Relaxed structures from a DFT study of these cases, among others:
- the reaction Sc(NMe2)* + F* + HNMe2(g) → Sc(NMe2)2* + HF(g) at a top Sc atom (originally bonded to 5 F) on ScF3(100) at its fivefold site
- the reaction Sc(NMe2)2* + F* → Sc vacancy + ScF(NMe2)2(g) at a top Sc atom (originally bonded to 5 F) on ScF3(100) at its fivefold site
- the reaction Sc* + 3 F* → Sc vacancy + ScF3(g) at a top Sc atom (originally bonded to 5 F) on ScF3(100) at its fivefold site
- the reaction Sc* + 3 F* + 2 HNMe2(g) → Sc vacancy + ScF(NMe2)2(g) + 2 HF(g) at a top Sc atom (originally bonded to 5 F) on ScF3(100) at its fivefold site
- the etch reaction ScF3(s) + 2 HNMe2(g) → ScF(NMe2)2(g) + 2 HF(g) of bulk ScF3 (Pm-3m)
- the reaction Sc(NMe2)* + F* + Ga(NMe2)3(g) → Sc(NMe2)2* + GaF(NMe2)2(g) at a top Sc atom (originally bonded to 5 F) on ScF3(100) at its fivefold site
- the reaction Sc* + 3 F* + 2 Ga(NMe2)3(g) → Sc vacancy + ScF(NMe2)2(g) + 2 GaF(NMe2)2(g) at a top Sc atom (originally bonded to 5 F) on ScF3(100) at its fivefold site
- a top Sc atom (originally bonded to 5 F) carrying 1 NMe2 (the surface has 1 F fewer) on ScF3(100) at its fivefold site

They can include metastable forms and reference structures, such as a clean host or a free molecule. Learned potentials proposed many of the starting structures, and made any amorphous part.

A slab (C4F88H12N2Sc30), relaxed in r2SCAN+rVV10 with the first 35 atoms held:
136
Lattice="12.7155 0 0 0 12.7155 0 0 0 32.5" pbc="T T F"
F 8.837 1.39 6.002
F 1.21 3.934 6.002
F 6.298 6.477 6
F 11.379 9.02 6.001
F 3.749 11.561 6.002
Sc 8.912 1.263 7.825
Sc 1.282 3.806 7.824
Sc 6.368 6.349 7.822
Sc 11.455 8.892 7.823
Sc 3.825 11.435 7.824
F 10.866 0.598 7.906
F 0.639 1.844 7.917
F 3.237 3.141 7.907
F 5.725 4.387 7.915
F 8.323 5.684 7.906
F 10.812 6.931 7.918
F 0.694 8.227 7.903
F 3.183 9.474 7.919
F 5.78 10.771 7.904
F 8.268 12.017 7.918
F 4.487 0.663 8.087
F 6.963 1.904 8.101
F 9.573 3.205 8.089
F 12.049 4.447 8.099
F 1.943 5.748 8.091
F 4.419 6.989 8.096
F 7.029 8.292 8.088
F 9.506 9.533 8.1
F 12.117 10.835 8.087
F 1.877 12.076 8.102
Sc 0.005 0.001 8.293
Sc 5.091 2.544 8.293
Sc 10.177 5.087 8.293
Sc 2.548 7.63 8.292
Sc 7.634 10.173 8.293
F 8.973 1.174 10.029
F 1.384 3.686 9.97
F 6.428 6.215 9.966
F 11.528 8.809 9.966
F 3.936 11.319 9.973
F 12.609 0.147 10.198
F 4.966 2.682 10.212
F 10.065 5.205 10.202
F 2.47 7.759 10.208
F 7.535 10.328 10.204
F 1.884 12.036 11.81
F 6.967 1.87 11.903
Sc 1.293 3.803 11.919
F 12.081 4.415 11.921
Sc 6.372 6.345 11.915
F 6.961 8.272 11.934
Sc 11.445 8.896 11.915
Sc 3.803 11.442 11.922
Sc 8.898 1.261 12.028
F 1.895 5.729 12.017
F 4.44 6.954 11.998
F 9.515 9.492 11.993
F 12.042 10.821 12.041
F 4.409 0.647 12.052
F 9.528 3.192 12.096
F 10.856 6.987 12.119
F 10.834 0.664 12.191
F 0.688 1.894 12.194
F 5.761 4.442 12.216
Sc 10.195 5.078 12.249
F 8.282 5.75 12.221
F 0.644 8.297 12.205
F 3.219 9.525 12.194
F 8.31 12.043 12.233
Sc 0.013 12.709 12.234
Sc 5.113 2.529 12.281
F 3.198 3.207 12.283
Sc 2.551 7.624 12.267
Sc 7.618 10.161 12.253
F 5.711 10.843 12.254
F 1.113 3.944 13.974
F 6.303 6.527 13.979
F 11.36 8.977 13.992
F 3.558 11.584 13.995
F 8.624 1.409 14.051
F 0.486 12.479 14.143
F 5.336 2.377 14.236
F 10.375 5.122 14.197
F 2.6 7.534 14.23
F 7.624 9.924 14.201
F 10.923 0.518 14.92
F 3.192 3.117 15.872
Sc 1.36 3.79 15.867
Sc 6.393 6.35 15.883
Sc 11.427 8.891 15.902
Sc 3.658 11.488 15.909
F 8.441 11.985 15.929
Sc 9.189 1.154 16.001
F 9.821 3.075 15.981
F 8.288 5.719 16.044
Sc 12.483 0.061 16.061
F 5.825 4.459 16.103
F 0.594 8.277 16.134
F 5.577 10.814 16.074
F 4.425 0.568 16.238
F 0.613 1.921 16.161
F 10.874 7.024 16.224
F 3.123 9.593 16.152
F 12.242 4.462 16.324
Sc 10.259 5.046 16.304
F 1.986 5.632 16.255
F 4.529 6.961 16.261
F 6.994 8.184 16.328
F 9.561 9.459 16.267
Sc 7.575 10.166 16.295
F 12.037 10.786 16.253
Sc 5.236 2.481 16.36
Sc 2.56 7.612 16.364
F 1.81 12.106 16.468
N 7.275 1.804 17.049
H 7.881 3.818 17.384
H 6.495 12.57 17.404
N 10.868 0.604 17.507
H 11.515 2.606 17.816
H 10.091 11.362 17.814
C 6.964 0.667 17.95
C 7.735 2.898 17.941
F 4.68 2.739 18.108
F 10.1 4.994 18.141
F 7.575 10.326 18.131
F 2.494 7.706 18.195
H 7.861 0.26 18.436
C 11.346 1.692 18.38
H 8.687 2.66 18.436
C 10.55 12.171 18.378
H 7.004 3.086 18.735
H 6.285 0.98 18.751
H 12.283 1.423 18.894
H 11.445 11.778 18.883
H 10.619 1.918 19.17
H 9.852 12.459 19.173

A slab (C4F88H12N2Sc30), relaxed in r2SCAN+rVV10 with the first 35 atoms held:
136
Lattice="12.7155 0 0 0 12.7155 0 0 0 32.5" pbc="T T F"
F 8.837 1.39 6.002
F 1.21 3.934 6.002
F 6.298 6.477 6
F 11.379 9.02 6.001
F 3.749 11.561 6.002
Sc 8.912 1.263 7.825
Sc 1.282 3.806 7.824
Sc 6.368 6.349 7.822
Sc 11.455 8.892 7.823
Sc 3.825 11.435 7.824
F 10.866 0.598 7.906
F 0.639 1.844 7.917
F 3.237 3.141 7.907
F 5.725 4.387 7.915
F 8.323 5.684 7.906
F 10.812 6.931 7.918
F 0.694 8.227 7.903
F 3.183 9.474 7.919
F 5.78 10.771 7.904
F 8.268 12.017 7.918
F 4.487 0.663 8.087
F 6.963 1.904 8.101
F 9.573 3.205 8.089
F 12.049 4.447 8.099
F 1.943 5.748 8.091
F 4.419 6.989 8.096
F 7.029 8.292 8.088
F 9.506 9.533 8.1
F 12.117 10.835 8.087
F 1.877 12.076 8.102
Sc 0.005 0.001 8.293
Sc 5.091 2.544 8.293
Sc 10.177 5.087 8.293
Sc 2.548 7.63 8.292
Sc 7.634 10.173 8.293
F 8.98 1.237 10.032
F 1.324 3.72 9.97
F 6.455 6.305 9.972
F 11.547 8.883 9.971
F 3.919 11.336 9.968
F 12.617 0.091 10.209
F 5.024 2.632 10.204
F 10.059 5.112 10.204
F 2.462 7.747 10.21
F 7.524 10.183 10.214
Sc 1.28 3.806 11.922
Sc 6.372 6.366 11.925
F 10.894 6.959 11.896
Sc 11.451 8.881 11.926
Sc 3.83 11.442 11.918
F 1.895 12.011 11.926
Sc 8.918 1.26 12.034
F 12.059 4.37 12.042
F 1.852 5.745 12.042
F 4.436 6.951 11.991
F 9.522 9.464 12.047
F 8.344 12.039 11.978
F 4.41 0.66 12.05
F 6.977 1.867 12.09
F 3.198 3.248 12.14
F 9.491 3.209 12.137
F 5.791 4.442 12.084
F 12.025 10.812 12.138
F 10.861 0.703 12.248
F 0.725 1.881 12.161
Sc 10.184 5.094 12.246
F 8.288 5.787 12.22
F 0.661 8.329 12.224
F 6.953 8.291 12.178
F 3.252 9.52 12.173
F 5.742 10.864 12.232
Sc 5.098 2.555 12.253
Sc 2.553 7.629 12.271
Sc 7.65 10.195 12.29
Sc 0.02 12.704 12.26
F 1.238 3.884 14.002
F 6.236 6.321 13.985
F 11.308 8.713 14.008
F 3.686 11.549 13.982
F 8.769 1.008 14.059
F 5.021 2.606 14.21
F 10.426 5.562 14.156
F 2.629 7.539 14.234
F 7.786 10.378 14.25
F 0.229 12.603 14.209
F 9.634 3.304 14.92
F 10.907 0.812 15.928
Sc 1.286 3.807 15.913
Sc 6.382 6.457 15.887
F 7.055 8.286 15.936
Sc 11.4 8.747 15.925
Sc 3.824 11.486 15.89
Sc 9.022 1.562 16.008
F 7.099 2.185 15.995
Sc 10.111 4.855 16.069
F 0.58 8.193 16.123
F 3.214 9.6 16.144
F 12.078 10.654 16.142
F 5.714 10.913 16.118
F 4.446 0.651 16.153
F 0.72 1.925 16.194
F 3.149 3.239 16.23
F 5.71 4.603 16.248
F 8.251 5.704 16.172
Sc 5.128 2.624 16.317
F 12.098 4.398 16.259
F 1.893 5.67 16.265
F 4.54 7.062 16.309
F 9.603 9.513 16.257
Sc 0.008 12.657 16.303
Sc 2.56 7.643 16.369
Sc 7.693 10.329 16.384
F 1.986 12.06 16.351
F 10.781 6.897 16.477
N 8.375 12.368 17.063
H 6.362 0.253 17.413
H 10.325 11.587 17.41
N 9.578 3.239 17.512
H 11.533 2.458 17.822
H 7.574 3.884 17.819
C 7.287 0.115 17.961
C 9.517 12.059 17.958
F 12.573 0.008 18.139
F 7.441 9.796 18.139
F 5.21 2.543 18.158
F 2.46 7.717 18.199
H 9.927 0.242 18.44
H 7.526 1.072 18.447
C 10.725 2.922 18.384
C 8.489 3.721 18.384
H 9.207 11.383 18.763
H 7.11 12.105 18.762
H 11.12 3.819 18.885
H 8.758 4.66 18.892
H 10.435 2.227 19.182
H 8.264 2.998 19.177

A slab (C4F88H12N2Sc30), relaxed in r2SCAN+rVV10 with the first 35 atoms held:
136
Lattice="12.7155 0 0 0 12.7155 0 0 0 32.5" pbc="T T F"
F 8.837 1.39 6.002
F 1.21 3.934 6.002
F 6.298 6.477 6
F 11.379 9.02 6.001
F 3.749 11.561 6.002
Sc 8.912 1.263 7.825
Sc 1.282 3.806 7.824
Sc 6.368 6.349 7.822
Sc 11.455 8.892 7.823
Sc 3.825 11.435 7.824
F 10.866 0.598 7.906
F 0.639 1.844 7.917
F 3.237 3.141 7.907
F 5.725 4.387 7.915
F 8.323 5.684 7.906
F 10.812 6.931 7.918
F 0.694 8.227 7.903
F 3.183 9.474 7.919
F 5.78 10.771 7.904
F 8.268 12.017 7.918
F 4.487 0.663 8.087
F 6.963 1.904 8.101
F 9.573 3.205 8.089
F 12.049 4.447 8.099
F 1.943 5.748 8.091
F 4.419 6.989 8.096
F 7.029 8.292 8.088
F 9.506 9.533 8.1
F 12.117 10.835 8.087
F 1.877 12.076 8.102
Sc 0.005 0.001 8.293
Sc 5.091 2.544 8.293
Sc 10.177 5.087 8.293
Sc 2.548 7.63 8.292
Sc 7.634 10.173 8.293
F 8.948 1.184 10.018
F 1.386 3.682 9.966
F 6.43 6.203 9.964
F 11.532 8.829 9.964
F 3.822 11.345 9.966
F 12.709 0.083 10.223
F 4.997 2.694 10.216
F 10.029 5.189 10.198
F 2.472 7.764 10.206
F 7.619 10.317 10.198
Sc 1.278 3.809 11.915
F 12.062 4.41 11.879
Sc 6.37 6.346 11.912
F 6.991 8.262 11.919
Sc 11.458 8.896 11.915
Sc 3.817 11.439 11.919
F 4.4 0.658 11.995
Sc 8.893 1.262 12.005
F 6.972 1.88 11.983
F 1.9 5.729 11.998
F 4.445 6.966 11.976
F 9.537 9.514 12.028
F 10.815 0.666 12.115
F 9.512 3.193 12.115
F 10.847 6.987 12.07
F 5.733 10.818 12.064
F 12.072 10.816 12.083
F 0.689 1.896 12.193
F 5.746 4.446 12.238
Sc 10.188 5.084 12.244
F 8.271 5.739 12.234
F 0.65 8.284 12.196
F 3.204 9.531 12.19
Sc 7.629 10.156 12.245
F 1.894 12.046 12.175
F 8.289 12.056 12.23
Sc 12.701 0.008 12.301
Sc 5.094 2.534 12.284
F 3.184 3.21 12.294
Sc 2.556 7.622 12.269
F 1.031 4.004 13.95
F 6.275 6.573 13.969
F 11.379 8.903 13.981
F 3.983 11.497 13.962
F 8.855 1.313 14.073
F 5.351 2.326 14.233
F 10.368 5.165 14.189
F 2.62 7.516 14.229
F 7.566 9.953 14.194
F 12.477 0.051 14.265
F 3.15 3.151 15.655
Sc 1.309 3.817 15.84
F 1.919 12.056 15.8
F 9.552 3.173 15.942
Sc 6.361 6.367 15.87
Sc 11.451 8.894 15.892
Sc 3.78 11.444 15.863
F 8.241 12.077 15.914
F 5.782 4.466 16.024
F 8.251 5.758 16.038
Sc 8.88 1.273 16.083
F 0.606 8.257 16.106
F 0.645 1.966 16.171
F 9.571 9.491 16.175
F 3.18 9.572 16.156
F 5.652 10.789 16.186
F 12.046 10.762 16.202
F 4.414 0.571 16.27
Sc 5.074 2.535 16.331
F 12.17 4.464 16.273
Sc 10.206 5.085 16.299
F 1.96 5.634 16.286
F 4.512 6.952 16.294
F 10.844 7.048 16.28
F 6.979 8.192 16.337
Sc 7.609 10.157 16.308
Sc 12.708 0.009 16.387
Sc 2.555 7.613 16.38
N 10.68 0.673 17.185
N 7.087 1.888 17.182
H 11.38 2.659 17.532
H 7.724 3.904 17.46
H 10.028 11.383 17.503
H 6.439 12.605 17.563
F 4.394 2.894 18.017
C 6.716 0.786 18.108
C 11.04 1.795 18.092
C 7.457 3.035 18.052
F 10.032 4.969 18.13
F 7.686 10.347 18.139
C 10.285 12.266 18.076
F 0.641 12.509 18.107
F 2.473 7.714 18.205
H 5.877 1.084 18.746
H 10.188 2.108 18.708
H 8.313 2.799 18.695
H 6.627 3.298 18.717
H 9.419 12.524 18.697
H 7.543 0.528 18.781
H 11.831 1.489 18.784
H 11.1 12.017 18.763

A slab (C4F88H12N2Sc30), relaxed in r2SCAN+rVV10 with the first 35 atoms held:
136
Lattice="12.7155 0 0 0 12.7155 0 0 0 32.5" pbc="T T F"
F 8.837 1.39 6.002
F 1.21 3.934 6.002
F 6.298 6.477 6
F 11.379 9.02 6.001
F 3.749 11.561 6.002
Sc 8.912 1.263 7.825
Sc 1.282 3.806 7.824
Sc 6.368 6.349 7.822
Sc 11.455 8.892 7.823
Sc 3.825 11.435 7.824
F 10.866 0.598 7.906
F 0.639 1.844 7.917
F 3.237 3.141 7.907
F 5.725 4.387 7.915
F 8.323 5.684 7.906
F 10.812 6.931 7.918
F 0.694 8.227 7.903
F 3.183 9.474 7.919
F 5.78 10.771 7.904
F 8.268 12.017 7.918
F 4.487 0.663 8.087
F 6.963 1.904 8.101
F 9.573 3.205 8.089
F 12.049 4.447 8.099
F 1.943 5.748 8.091
F 4.419 6.989 8.096
F 7.029 8.292 8.088
F 9.506 9.533 8.1
F 12.117 10.835 8.087
F 1.877 12.076 8.102
Sc 0.005 0.001 8.293
Sc 5.091 2.544 8.293
Sc 10.177 5.087 8.293
Sc 2.548 7.63 8.292
Sc 7.634 10.173 8.293
F 8.961 1.173 10.031
F 1.35 3.709 9.981
F 6.421 6.217 9.983
F 11.528 8.816 9.968
F 3.97 11.333 9.961
F 12.621 0.139 10.202
F 5.026 2.669 10.209
F 10.003 5.244 10.193
F 2.466 7.733 10.209
F 7.532 10.306 10.209
F 1.9 12.045 11.747
F 12.046 4.433 11.795
F 6.968 1.872 11.943
Sc 1.255 3.811 11.947
Sc 6.371 6.345 11.933
Sc 11.445 8.899 11.918
Sc 3.801 11.44 11.903
Sc 8.916 1.265 12.041
F 4.448 6.962 12.016
F 6.958 8.266 11.987
F 9.514 9.5 12.005
F 4.409 0.65 12.09
F 3.189 3.19 12.119
F 9.519 3.204 12.07
F 1.907 5.726 12.081
F 10.848 6.996 12.119
F 3.214 9.531 12.142
F 12.05 10.819 12.052
F 10.854 0.67 12.162
F 0.694 1.888 12.228
Sc 5.103 2.533 12.231
F 5.738 4.442 12.236
Sc 10.192 5.083 12.237
F 8.271 5.748 12.237
F 0.643 8.292 12.213
F 5.71 10.846 12.242
F 8.305 12.048 12.238
Sc 0.03 12.704 12.248
Sc 2.552 7.626 12.264
Sc 7.618 10.169 12.257
F 0.804 4.015 13.952
F 6.302 6.435 14.03
F 11.353 8.973 13.995
F 3.576 11.55 13.987
F 8.754 1.415 14.058
F 0.685 12.389 14.099
F 5.422 2.357 14.234
F 10.357 5.134 14.191
F 2.675 7.632 14.221
F 7.583 9.936 14.209
F 3.109 3.348 14.732
F 11.072 0.298 14.843
Sc 1.382 3.801 15.821
Sc 6.426 6.326 15.932
Sc 11.45 8.863 15.9
Sc 3.685 11.486 15.894
F 8.5 11.978 15.892
Sc 9.45 1.117 16.001
F 0.721 1.88 15.964
Sc 4.505 2.744 15.969
F 10.165 3.029 15.959
Sc 12.639 12.702 16.015
F 4.077 0.767 16.123
F 2.096 5.649 16.084
F 8.248 5.553 16.114
F 0.618 8.229 16.102
F 5.614 10.993 16.093
F 5.593 4.431 16.229
F 10.854 7.008 16.202
F 3.199 9.599 16.171
H 6.441 0.752 16.316
Sc 10.317 5.003 16.302
F 4.581 6.982 16.308
Sc 2.591 7.61 16.341
F 7.047 8.166 16.304
F 9.588 9.467 16.299
Sc 7.627 10.211 16.292
F 12.133 10.718 16.252
F 12.347 4.54 16.403
F 1.862 12.025 16.556
F 2.933 3.197 17.138
C 6.676 1.226 17.271
N 7.992 1.734 17.303
N 11.147 0.572 17.478
H 5.934 2.069 17.48
H 10.205 11.396 17.708
H 11.861 2.541 17.83
H 6.423 0.511 18.074
F 10.143 5.021 18.138
F 7.508 10.421 18.117
F 2.489 7.658 18.174
C 10.618 12.197 18.318
C 11.663 1.621 18.375
C 8.204 2.516 18.501
H 9.197 2.959 18.521
H 7.485 3.353 18.559
H 12.588 1.309 18.884
H 11.395 11.765 18.966
H 9.815 12.561 18.97
H 10.939 1.853 19.163
H 8.07 1.92 19.418

A molecule (C4FH12N2Sc), relaxed in r2SCAN+rVV10:
20
C4FH12N2Sc
Sc 0.706 0.258 -0.758
F 1.94 0.705 -2.09
N 1.175 -1.194 0.527
C 0.43 -1.728 1.643
C 2.453 -1.865 0.382
H -0.531 -1.218 1.754
H 0.976 -1.614 2.592
H 0.222 -2.802 1.52
H 3.014 -1.457 -0.465
H 2.331 -2.945 0.209
H 3.08 -1.751 1.279
N -1.022 1.251 -0.69
C -1.263 2.296 -1.667
C -2.145 1.107 0.208
H -0.41 2.4 -2.345
H -1.428 3.273 -1.189
H -2.151 2.084 -2.282
H -1.963 0.316 0.94
H -3.069 0.851 -0.332
H -2.345 2.034 0.765
